Relaxed structures: La3Ti on amorphous ZrO2

The learned potential PET-MAD made the oxide and the electrode by melting and quenching. DFT then relaxed the atoms toward forces of 0.1 eV/Å.

A periodic stack of oxide and electrode (La29O84Ti9Zr42), relaxed in r2SCAN:
164
Lattice="10.5 0 0 0 10.5 0 0 0 25.8122" pbc="T T T"
O 8.659 0.254 0.012
Zr 10.178 9.094 0.013
Zr 3.431 2.21 0.144
Zr 1.208 5.454 0.238
O 8.406 7.863 0.247
Zr 3.711 9.082 0.177
Zr 10.193 1.991 0.896
Zr 6.821 0.645 1.017
O 0.457 7.3 1.041
O 5.194 7.611 0.98
O 5.352 2.397 1.172
O 3.442 0.274 1.354
O 0.495 3.863 1.351
O 0.337 10.495 1.351
O 8.141 2.405 1.47
Zr 6.8 3.947 1.581
O 4.98 5.175 1.69
Zr 7.113 7.649 1.835
O 2.848 2.593 2.13
O 2.888 8.332 2.067
O 2.235 5.637 2.189
O 7.282 9.494 2.247
O 7.857 5.622 2.269
Zr 1.947 0.265 2.685
Zr 4.032 6.744 2.715
O 5.979 0.851 2.927
Zr 1.023 7.292 2.99
O 0.508 1.951 3.076
Zr 4.559 2.305 3.299
Zr 1.577 3.84 3.283
O 9.373 7.656 3.469
O 6.244 3.604 3.624
O 5.852 7.173 3.597
O 1.047 9.267 3.734
O 0.274 5.457 3.833
O 8.915 0.357 3.863
Zr 8.78 5.74 4.065
O 3.169 0.88 4.205
O 3.458 3.933 4.245
O 2.706 7.035 4.365
Zr 6.961 0.19 4.54
Zr 9.783 2.007 4.86
Zr 9.814 9.252 4.87
O 8.769 3.853 4.995
O 5.442 1.689 5.249
O 5.323 9.51 5.166
O 1.114 3.171 5.371
O 7.87 9.001 5.544
Zr 6.691 3.332 5.623
Zr 6.067 7.67 5.643
O 7.633 6.239 5.664
O 7.867 1.593 5.849
O 0.234 7.776 6.026
Zr 3.978 0.233 6.063
O 10.423 0.357 6.072
Zr 3.026 3.941 6.29
Zr 2.31 7.445 6.342
O 4.423 6.985 6.519
O 5.143 4.122 6.602
O 3.135 1.968 6.845
O 2.609 9.449 6.815
Ti 1.16 1.556 7.018
O 1.924 5.509 6.983
La 10.176 4.266 7.313
La 8.831 7.438 7.622
La 8.692 1.015 8.079
La 5.632 5.645 8.371
La 3.979 2.175 9.153
La 6.077 9.268 9.319
La 2.158 9.589 9.293
La 2.066 5.44 9.514
Ti 0.685 2.041 9.557
La 8.678 3.78 10.739
La 10 7.375 11.084
Ti 7.115 6.979 11.371
La 4.364 7.207 11.718
La 5.48 3.977 11.834
La 9.189 0.154 11.892
La 1.623 3.325 11.873
La 5.659 0.109 12.288
La 1.978 10.261 12.769
Ti 7.635 8.311 13.531
La 8.882 5.514 13.716
La 1.848 6.321 14.026
La 3.64 2.256 14.429
La 7.242 2.504 14.499
La 5.69 5.787 14.737
La 10.492 2.233 14.757
Ti 10.151 8.709 14.959
Ti 8.116 10.325 15.094
La 4.426 8.945 15.232
Ti 7.614 7.774 15.943
La 9.501 5.458 16.83
Ti 1.337 7.444 16.907
La 1.753 0.102 17.2
La 3.172 4.592 17.232
La 6.085 1.067 17.464
Ti 6.837 4.722 18.159
La 9.157 9.028 18.28
O 0.142 6.862 18.573
La 5.489 7.575 18.737
O 6.884 2.823 18.861
O 4.983 4.901 18.954
O 8.658 4.714 19.171
O 2.342 4.185 19.378
O 5.505 10.144 19.355
O 2.017 10.238 19.535
O 3.808 1.753 19.644
Zr 1.548 8.128 19.68
O 8.318 0.814 19.763
Zr 0.473 5.072 19.769
O 0.196 2.87 20.131
O 7.509 8.337 20.055
Zr 5.263 3.104 20.183
Zr 8.639 2.797 20.264
O 3.565 8.13 20.336
O 10.228 8.805 20.438
Zr 3.473 5.791 20.5
Zr 3.759 10.247 20.465
Zr 7.789 6.022 20.8
Zr 7.042 10.136 20.772
Zr 2.147 2.626 20.855
O 5.703 6.537 21.064
O 6.946 4.079 21.205
O 3.888 3.804 21.502
O 9.706 5.102 21.469
O 5.944 1.701 21.758
O 3.172 0.824 22.133
O 5.418 9.554 22.073
O 8.915 2.487 22.299
Zr 9.813 8.863 22.344
O 8.326 7.351 22.436
O 3.314 6.522 22.486
O 1.465 9.141 22.457
O 8.173 10.142 22.496
Zr 5.205 7.496 22.771
O 1.371 2.59 22.931
Zr 6.383 3.628 23.314
Zr 10.109 4.107 23.298
Zr 3.006 4.272 23.287
O 8.029 4.806 23.414
Zr 5.121 0.65 23.514
O 4.984 5.1 23.521
Zr 1.74 0.552 23.695
Zr 1.997 7.575 23.691
O 1.318 5.404 23.831
Zr 8.663 1.159 23.858
O 3.905 8.554 23.946
O 10.276 10.369 23.912
O 4.411 2.63 23.974
O 10.266 7.742 24.096
O 6.78 1.756 24.317
Zr 8.388 6.594 24.379
O 6.293 7.046 24.402
O 3.488 0.459 24.71
O 9.649 2.65 24.798
O 9.797 5.298 25.116
O 1.711 9.208 25.167
O 1.475 1.742 25.528
O 3.078 4.261 25.521
O 6.511 4.477 25.483
Zr 4.834 5.773 25.545
O 2.924 6.82 25.498
O 5.667 10.173 25.492

A periodic stack of oxide and electrode (La29O84Ti9Zr42), relaxed in r2SCAN:
164
Lattice="10.5 0 0 0 10.5 0 0 0 25.4499" pbc="T T T"
O 2.908 9.087 0.085
Zr 1.817 3.344 0.218
Zr 6.949 1.349 0.347
O 5.683 10.115 0.3
Zr 6.745 5.901 0.371
O 2.822 1.569 0.623
Zr 9.164 3.655 0.625
O 0.333 5.021 0.974
O 0.179 2.427 1.302
O 2.893 6.827 1.341
Zr 8.942 9.113 1.325
O 0.044 7.588 1.435
O 3.086 3.889 1.642
O 7.674 2.919 1.773
O 8.378 5.389 1.757
O 0.24 10.086 1.755
Zr 1.915 8.864 1.887
O 5.46 1.647 1.98
O 8.09 0.345 2.144
O 5.691 5.277 2.116
Zr 3.633 1.958 2.744
O 8.067 7.989 2.747
Zr 3.634 5.573 2.758
Zr 10.186 6.056 2.813
O 2.99 10.373 2.774
Zr 10.393 1.212 2.97
Zr 7.19 4.434 3.285
O 5.655 9.541 3.434
Zr 6.756 0.884 3.622
O 1.539 5.46 3.639
O 2.174 8.156 3.789
O 1.55 2.142 3.914
O 4.579 7.049 3.929
O 8.891 1.813 4.132
O 3.81 3.731 4.107
O 9.121 4.763 4.052
Zr 6.788 8.15 4.302
O 0.337 10.313 4.449
O 4.644 1.131 4.46
O 6.631 2.896 4.474
O 10.093 7.342 4.475
Zr 3.846 9.284 4.52
O 6.84 5.965 4.761
O 7.765 9.985 4.829
Zr 1.74 3.929 5.224
Zr 1.527 7.036 5.452
Zr 9.556 9.24 5.666
Zr 8.805 5.903 5.839
Zr 1.303 1.003 5.914
Zr 4.956 2.615 5.92
O 2.912 5.507 5.943
Zr 4.825 6.32 5.918
O 5.403 8.396 5.998
Zr 8.587 2.284 6.086
O 0.331 5.422 6.144
O 8.115 7.818 6.12
O 2.893 10.215 6.095
O 0.223 2.833 6.176
O 2.885 2.569 6.496
O 9.78 0.534 6.706
O 6.715 1.693 6.728
O 8.315 4.153 6.76
O 5.22 4.453 6.763
O 0.618 8.37 6.795
La 3.107 8.596 7.957
La 6.782 8.129 8.151
La 10.396 4.278 8.365
La 3.17 4.725 8.398
La 3.104 1.145 8.657
La 6.769 4.649 8.666
La 6.381 0.896 8.857
La 10.196 0.67 9.034
La 10.292 7.576 9.061
La 5.061 6.889 11.157
La 1.125 2.875 11.474
La 8.369 2.922 11.479
La 4.653 3.202 11.527
Ti 8.335 6.199 11.5
Ti 0.726 5.763 11.724
La 8.19 9.7 11.808
La 4.971 9.962 11.799
La 1.369 9.386 11.911
Ti 6.402 4.815 13.159
Ti 9.984 7.543 13.421
La 3.005 6.297 13.579
Ti 9.147 5.022 13.69
Ti 7.225 7.209 13.78
Ti 1.381 3.641 13.89
Ti 6.603 2.032 13.975
La 3.42 1.129 14.271
La 9.698 1.214 14.524
Ti 6.654 10.262 14.876
La 4.781 8.275 16.118
La 7.559 4.474 16.202
La 3.818 4.475 16.325
La 0.39 5.017 16.319
La 1.395 8.631 16.374
La 8.558 8.242 16.523
La 4.8 1.335 17.053
La 1.248 1.587 17.829
La 8.257 1.355 18.168
O 4.729 9.69 18.225
O 8.358 9.336 18.743
O 0.852 4.778 18.76
O 3.662 4.783 18.76
O 1.402 7.877 18.799
O 5.51 2.609 19.008
O 7.849 3.827 19.001
La 5.931 5.646 19.128
Zr 3.014 9.332 19.33
Zr 6.388 9.402 19.314
Zr 2.277 6.169 19.378
Zr 10.288 9.079 19.416
O 2.805 0.999 19.739
Zr 9.54 4.794 19.671
O 9.343 6.785 19.772
Zr 3.752 2.998 19.9
O 9.993 0.645 19.952
O 3.84 7.332 20.098
O 6.947 0.683 20.39
O 6.554 7.624 20.394
Zr 6.731 3.041 20.752
O 4.757 9.601 20.862
O 5.05 4.56 21.038
O 1.526 9.409 20.979
O 7.846 5.046 21.316
O 1.584 6.131 21.325
O 2.227 3.039 21.378
O 10.243 4.01 21.476
O 9.516 8.802 21.51
O 4.904 2.238 21.621
Zr 8.265 7.089 21.578
Zr 1.845 0.933 21.671
Zr 8.986 0.417 21.785
O 8.266 2.304 21.898
Zr 4.798 7.671 21.958
Zr 5.51 0.421 22.21
Zr 0.951 7.913 22.462
Zr 1.41 4.503 22.621
O 0.17 0.854 22.698
O 9.803 6.372 22.837
O 7.322 10.128 22.777
O 6.75 7.379 22.919
O 2.895 8.09 22.91
O 3.238 0.606 23.004
Zr 8.744 3.971 22.973
Zr 4.915 3.98 23.138
O 4.3 6.025 23.157
O 4.976 9.258 23.444
O 2.903 3.633 23.937
O 0.182 3.738 24.12
O 5.487 1.605 24.189
O 1.628 6.1 24.169
O 0.255 8.368 24.245
Zr 6.767 8.874 24.442
O 8.247 2.538 24.658
O 5.94 4.484 24.744
O 8.522 5.173 24.711
Zr 3.394 7.182 24.746
Zr 3.928 0.288 24.932
Zr 10.191 6.551 24.953
O 8.161 10.209 25.21
O 5.411 7.325 25.37
O 8.164 7.6 25.441

A periodic stack of oxide and electrode (La29O84Ti9Zr42), relaxed in r2SCAN:
164
Lattice="10.5 0 0 0 10.5 0 0 0 25.2357" pbc="T T T"
Zr 4.047 3.997 0.137
Zr 7.587 9.293 0.181
O 1.867 8.196 0.3
Zr 7.506 1.957 0.428
O 9.31 3.204 0.389
O 5.88 5.093 0.435
O 0.893 0.719 0.733
O 3.015 5.547 0.922
O 9.8 8.783 0.992
O 8.644 0.421 1.121
O 6.155 0.187 1.215
O 3.486 10.298 1.286
O 0.474 6.045 1.497
O 1.171 3.267 1.609
O 8.323 5.471 1.742
Zr 6.097 6.624 1.819
O 4.676 8.058 1.846
Zr 2.484 1.615 2.045
O 7.355 8.282 2.051
Zr 2.557 8.549 2.14
O 3.902 3.336 2.235
O 7.287 2.926 2.252
Zr 9.442 7.186 2.291
Zr 9.408 3.679 2.46
Zr 10.05 10.332 2.531
Zr 2.113 4.912 2.729
O 1.674 10.406 2.939
Zr 5.456 9.722 3.007
O 9.985 1.8 3.099
O 2.556 6.845 3.203
O 0.436 8.36 3.222
O 4.139 0.961 3.422
Zr 5.59 2.478 3.466
O 6.015 5.997 3.607
O 0.264 4.638 3.679
O 6.581 0.794 3.984
O 3.684 8.981 4.058
O 8.918 9.711 4.106
O 2.05 2.264 4.217
O 8.943 6.879 4.321
O 6.307 8.76 4.53
O 8.853 3.473 4.689
O 3.006 4.993 4.693
Zr 2.594 0.071 4.831
Zr 0.041 2.248 5.08
Zr 3.014 7.136 5.194
O 0.543 0.263 5.261
O 5.207 3.055 5.289
Zr 10.264 8.505 5.317
Zr 6.733 6.88 5.401
Zr 9.78 5.314 5.561
Zr 7.495 10.095 5.567
O 0.88 6.638 5.723
Zr 3.061 3.373 5.845
O 7.415 5.037 6.014
O 1.985 8.854 5.963
O 4.791 7.022 6.158
Zr 7.595 2.959 6.331
O 0.928 3.722 6.266
O 3.021 1.193 6.453
O 9.393 1.916 6.831
O 9.11 9.703 6.82
O 6.723 1.072 6.891
La 0.823 0.001 7.693
O 3.631 3.513 7.733
Ti 7.912 5.307 7.914
La 4.638 1.314 8.07
La 1.212 6.962 8.229
La 8.665 7.939 8.417
La 5.221 7.482 8.526
La 10.436 3.479 8.574
La 8.086 0.545 8.926
La 3.598 4.447 9.804
Ti 2.785 9.326 10.278
La 7.241 3.459 10.442
Ti 0.16 9.342 10.574
Ti 1.68 1.215 10.681
La 8.866 6.239 11.022
Ti 1.643 7.13 11.395
La 4.824 0.621 11.735
Ti 9.557 1.606 11.675
La 1.079 3.998 12.361
La 8.057 9.301 12.381
La 5.15 4.319 12.595
La 4.287 7.404 12.698
Ti 8.573 3.81 13.325
La 1.499 9.892 13.287
Ti 7.245 1.587 13.389
La 3.461 2.181 13.826
La 0.179 6.835 14.042
La 7.711 6.172 14.686
La 10.169 1.546 14.868
La 5.199 9.86 15.026
La 3.245 4.913 16.009
La 6.522 3.031 16.082
La 8.241 9.826 16.064
La 5.517 7.266 16.919
La 1.863 8.172 16.969
La 10.279 4.235 17.066
Ti 8.989 7.364 17.423
La 2.604 1.714 17.541
O 1.398 5.852 18.052
O 3.244 3.884 18.437
O 6.714 3.255 18.513
O 2.126 10.035 18.481
O 0.425 2.208 18.564
O 3.882 7.781 18.665
O 10.254 8.2 18.736
Zr 7.567 5.233 18.924
O 4.667 1.338 18.983
Zr 4.252 9.775 18.964
Zr 0.102 10.267 19.03
Zr 3.126 5.964 19.164
La 7.313 1.133 19.36
Zr 4.838 3.392 19.608
O 9.425 4.394 19.566
Zr 0.041 6.252 19.733
Zr 7.953 8.279 19.982
O 6.104 9.432 19.988
O 6.748 6.535 20.325
Zr 0.171 2.851 20.49
O 1.845 7.312 20.494
O 9.069 10.053 20.513
O 1.092 0.842 20.609
O 1.25 4.652 20.786
O 3.999 5.151 20.837
O 3.587 9.746 21.058
O 6.216 3.804 21.243
O 9.374 7.143 21.158
O 9.048 2.104 21.281
O 3.701 2.606 21.3
O 6.697 0.947 21.632
Zr 2.611 0.942 21.91
Zr 5.731 5.84 21.889
O 7.44 8.721 22.147
Zr 5.575 9.537 22.136
O 4.661 7.635 22.153
Zr 2.532 8.024 22.175
Zr 2.632 4.285 22.299
Zr 8.658 0.427 22.421
O 1.399 2.59 22.538
Zr 5.904 2.523 22.821
O 4.54 0.812 23
O 7.391 5.852 22.992
O 2.62 6.24 23.113
Zr 8.96 7.353 23.1
O 4.556 4.188 23.338
O 2.16 9.915 23.271
O 0.6 7.804 23.358
O 10.274 0.983 23.679
O 9.111 9.296 23.84
O 7.413 3.32 23.933
O 7.339 0.674 24.043
O 9.823 5.712 24.179
O 1.846 4.247 24.319
O 5.641 9.241 24.276
Zr 0.519 9.641 24.572
Zr 0.767 2.48 24.775
Zr 1.283 6.251 24.817
Zr 7.955 5.068 24.859
Zr 4.643 0.359 25.031
O 7.774 7.266 24.99
O 5.45 2.293 25.103
O 2.925 2.077 25.188

A periodic stack of oxide and electrode (La29O84Ti9Zr42), relaxed in r2SCAN:
164
Lattice="10.5 0 0 0 10.5 0 0 0 25.0573" pbc="T T T"
O 6.038 3.919 0.012
O 7.974 0.076 0.066
Zr 7.769 5.193 0.127
O 2.385 5.724 0.085
Zr 6.863 1.902 0.324
O 8.617 3.092 0.261
Zr 4.454 5.628 0.343
O 10.465 1.4 1.014
O 8.496 7.12 0.981
O 3.904 7.638 1.134
O 10.198 9.255 1.34
O 0.513 3.906 1.47
O 2.672 10.275 1.517
O 5.289 1.432 1.634
O 3.627 4.109 1.573
O 0.643 6.888 1.658
O 6.275 8.976 1.836
O 5.713 5.971 2.041
O 8.049 4.493 2.189
Zr 1.841 5.294 2.154
O 7.725 1.608 2.268
Zr 0.937 0.122 2.442
Zr 9.377 2.828 2.365
Zr 3.915 2.45 2.768
Zr 4.802 7.569 2.921
Zr 9.581 7.754 2.868
Zr 6.54 0.135 3.082
O 2.223 1.511 3.487
O 3.145 6.474 3.519
Zr 6.761 5.08 3.603
O 10.161 1.281 3.65
O 8.163 9.306 3.735
O 2.439 3.999 3.849
O 7.999 6.704 3.839
O 5.193 3.683 3.905
O 0.453 9.201 3.907
O 0.286 6.405 3.988
O 10.043 3.795 4.096
O 4.984 1.138 4.203
O 5.407 9.089 4.215
O 5.502 6.41 4.749
Zr 1.039 2.699 4.922
O 7.519 0.987 4.956
Zr 3.656 5.046 5.147
Zr 9.44 10.315 5.129
O 7.543 4.099 5.312
Zr 9.449 5.448 5.345
Zr 7.105 8.072 5.292
Zr 1.171 7.725 5.413
Zr 6.228 2.458 5.464
Zr 4.329 10.241 5.766
O 2.694 9.091 5.969
O 0.018 1.358 6.251
O 2.603 6.32 6.336
O 2.207 3.774 6.422
O 4.948 3.992 6.506
O 7.95 6.653 6.513
O 8.232 9.295 6.574
O 5.542 8.829 6.745
O 5.353 1.209 6.852
Ti 1.081 5.245 7.212
Ti 9.442 7.805 7.304
La 1.332 10.297 7.648
La 6.671 5.133 7.688
La 3.598 2.504 7.889
La 9.549 2.843 7.896
La 3.827 7.721 8.026
La 6.833 10.345 8.2
La 0.907 7.418 10.17
La 9.084 5.462 10.269
Ti 8.523 8.443 10.274
La 7.6 2.151 10.739
La 1.134 3.577 10.8
La 3.346 10.456 10.76
La 10.355 0.127 10.988
La 6.253 6.945 11.03
La 4.611 3.88 11.483
Ti 6.307 9.889 11.503
La 3.397 7.058 12.445
La 8.149 8.394 13.528
La 4.731 1.456 13.595
La 0.949 1.58 13.71
Ti 4.594 9.045 13.742
La 7.765 1.317 13.822
La 1.118 4.998 13.843
La 1.116 8.78 13.775
La 7.849 4.606 13.94
Ti 5.72 6.533 14.355
Ti 4.835 4.118 14.811
La 3.136 7.321 16.386
La 2.97 0.714 16.492
La 5.899 9.085 16.539
La 2.568 3.974 16.672
La 9.399 2.373 16.806
La 9.48 9.314 16.808
La 9.448 6.057 16.942
Ti 5.915 5.382 17.008
Ti 5.689 2.596 17.061
O 7.39 2.106 18.126
O 5.23 6.908 18.097
O 0.669 2.435 18.316
O 0.638 9.723 18.319
O 7.55 5.712 18.454
O 2.834 0.954 18.803
O 5.277 4.1 18.777
O 2.763 7.559 18.841
O 0.25 6.007 19.031
Zr 7.324 0.296 19.1
O 5.909 9.177 19.13
Zr 7.386 3.864 19.224
O 2.638 4.338 19.157
Zr 7.085 7.45 19.4
Zr 0.821 7.944 19.415
Zr 3.97 5.977 19.504
Zr 0.823 0.796 19.607
Zr 4.031 9.899 19.62
Zr 3.903 2.612 19.665
Zr 0.544 4.112 19.658
O 8.448 8.972 19.685
O 9.293 1.158 20.038
O 9.024 3.975 20.549
O 2.117 9.701 20.512
O 5.684 6.366 20.703
O 1.665 2.197 20.872
O 4.296 1.004 21.009
O 6.643 2.984 21.007
O 7.125 0.177 21.244
O 3.06 6.663 21.319
O 8.365 6.885 21.266
O 0.134 8.563 21.324
O 4.572 8.927 21.505
O 3.884 3.64 21.557
O 0.789 4.869 21.567
Zr 8.44 1.956 21.765
Zr 8.653 9.02 21.768
Zr 9.282 5.281 22.172
Zr 2.147 8.561 22.255
Zr 5.288 7.231 22.529
Zr 5.44 0.112 22.587
Zr 2.663 1.855 22.649
O 9.341 0.271 22.659
Zr 5.654 3.565 22.752
O 9.635 3.131 22.874
Zr 2.372 5.393 22.851
O 6.783 8.692 22.852
O 7.431 4.826 23.056
O 1 6.867 23.069
O 3.136 10.322 23.132
O 6.955 1.81 23.304
O 4.511 5.296 23.336
O 4.55 1.962 23.506
O 3.578 7.691 23.608
O 2.01 3.545 23.677
O 0.975 1.284 23.796
O 9.139 8.488 23.915
O 9.693 5.419 24.294
O 1.273 9.038 24.286
O 5.329 9.85 24.536
Zr 10.067 10.393 24.543
Zr 0.218 3.04 24.568
O 6.223 6.775 24.57
Zr 0.082 7.306 24.851
Zr 7.19 8.644 25.048
Zr 3.417 9.304 25.02

A periodic stack of oxide and electrode (La29O84Ti9Zr42), relaxed in r2SCAN:
164
Lattice="10.5 0 0 0 10.5 0 0 0 25.1444" pbc="T T T"
Zr 1.795 2.738 0.033
Zr 1.919 8.268 0.037
Zr 4.653 0.866 0.062
Zr 9.516 0.581 0.263
O 3.046 4.493 0.457
Zr 9.688 5.873 0.487
Zr 7.196 3.096 0.59
O 0.43 9.463 0.701
O 0.553 4.25 1.004
O 3.24 9.702 1.046
O 3.296 6.991 1.111
O 6.048 7.133 1.128
O 5.877 9.775 1.139
O 3.192 1.83 1.203
O 0.552 1.651 1.402
O 5.692 4.462 1.529
O 0.671 7.029 1.521
O 8.464 4.472 1.585
O 5.877 1.787 1.693
O 8.554 9.666 1.655
O 8.437 1.748 1.775
Zr 2.038 5.42 2.08
O 8.703 6.933 2.14
Zr 4.599 8.409 2.159
Zr 9.995 8.482 2.474
Zr 2.233 0.569 2.618
Zr 7.091 0.185 2.69
Zr 9.988 3.059 2.691
Zr 6.967 6.004 2.697
Zr 5.136 3.177 3.207
O 3.253 4.211 3.234
O 0.346 4.774 3.477
O 5.046 6.749 3.529
O 0.662 9.961 3.454
O 3.342 9.388 3.574
O 3.726 1.577 3.681
O 1.153 2.155 3.732
O 5.864 9.305 3.68
O 2.244 6.673 3.802
O 6.665 4.401 3.968
O 6.164 1.485 4.193
O 8.495 10.311 4.335
O 9.15 2.374 4.433
O 10.387 7.698 4.436
O 7.426 6.921 4.596
Zr 3.807 5.629 4.864
Zr 1.93 8.578 4.928
Zr 4.501 0.124 5.038
Zr 0.056 0.862 5.089
Zr 2.615 2.681 5.172
Zr 0.525 5.851 5.203
O 4.513 3.631 5.279
Zr 5.658 7.886 5.481
Zr 7.583 1.358 5.671
O 2.056 4.641 5.919
Zr 7.404 5.226 5.927
La 8.813 8.591 6.119
O 0.603 9.635 6.179
O 6.292 10.064 6.193
O 3.598 9.166 6.325
O 9.344 5.759 6.355
O 3.868 1.454 6.525
O 1.08 2.066 6.507
O 7.394 3.204 6.515
O 5.321 5.862 6.459
O 9.099 0.734 6.831
La 5.086 3.339 7.636
La 2.086 0.212 7.719
La 3.19 6.915 7.673
Ti 6.163 6.599 8.257
La 1.427 3.821 8.358
La 5.697 9.752 8.472
La 8.595 2.421 8.622
La 9.043 6.032 8.858
Ti 4.048 6.096 10.241
La 9.134 9.722 10.21
La 0.976 7.569 10.731
La 2.395 1.942 10.946
La 5.935 3.929 10.973
La 3.947 9.216 11.58
La 9.649 3.324 11.737
La 7.015 7.009 11.696
La 6.911 0.542 12.165
Ti 2.071 4.832 12.288
Ti 0.985 10.021 12.701
Ti 4.499 5.891 13.053
La 9.384 8.005 13.526
Ti 2.196 7.413 13.6
La 4.496 2.588 13.782
Ti 1.157 2.882 13.917
Ti 0.088 5.401 14.062
La 9.053 0.999 14.415
La 7.139 4.48 14.627
La 4.962 8.752 14.557
Ti 2.572 4.991 14.902
La 2.115 0.335 15.657
La 10.085 3.584 16.841
La 4.442 6.758 16.756
La 7.832 7.346 16.821
La 0.952 7.327 16.956
La 6.112 0.152 17.076
O 1.325 9.777 17.605
La 3.994 3.101 17.663
La 9.642 10.327 18.383
O 2.801 7.762 18.644
O 0.77 5.022 18.7
O 4.335 5.316 18.88
O 9.991 2.131 19.03
O 8.239 4.263 19.033
O 10.135 7.695 18.98
O 4.968 9.692 19.022
Zr 2.839 9.813 19.037
O 7.243 0.849 19.126
O 7.537 6.771 19.319
Zr 6.321 5.068 19.456
Zr 9.541 5.74 19.545
O 6.001 3.081 19.717
Zr 1.164 3.191 19.721
Zr 6.554 8.567 19.81
O 3.117 2.612 19.879
Zr 8.099 2.429 20.104
Zr 3.157 6.464 20.127
Zr 5.284 1.104 20.264
O 1.054 9.994 20.306
O 8.486 9.252 20.479
O 4.672 7.54 20.834
Zr 10.375 8.439 20.942
O 10.305 4.212 21.036
O 2.355 4.814 21.163
O 3.409 10.304 21.184
O 1.563 7.222 21.296
O 6.037 9.942 21.347
O 6.352 5.371 21.496
O 9.148 1.313 21.612
O 1.245 2.065 21.581
O 9.485 6.597 21.559
O 4.747 2.151 21.917
O 8.04 3.597 21.98
Zr 3.036 3.107 22.152
Zr 7.911 10.289 22.211
Zr 1.511 0.182 22.375
Zr 4.442 8.888 22.442
Zr 0.787 5.648 22.479
Zr 6.122 3.432 22.622
O 7.145 8.067 22.648
O 10.321 9.547 22.612
Zr 9.872 2.866 22.801
Zr 7.832 6.072 22.829
O 4.283 4.425 23.226
O 1.335 3.828 23.413
O 2.577 9.152 23.435
O 9.542 4.987 23.654
O 3.016 1.623 23.784
O 5.346 9.977 23.844
O 4.888 7.337 23.93
O 0.432 1.307 23.963
O 6.718 4.79 24.224
O 1.003 6.733 24.153
O 8.06 10.123 24.245
O 5.902 2.244 24.34
O 8.71 2.4 24.474
O 8.315 7.054 24.646
Zr 6.745 8.451 24.716
Zr 4.716 5.533 24.973
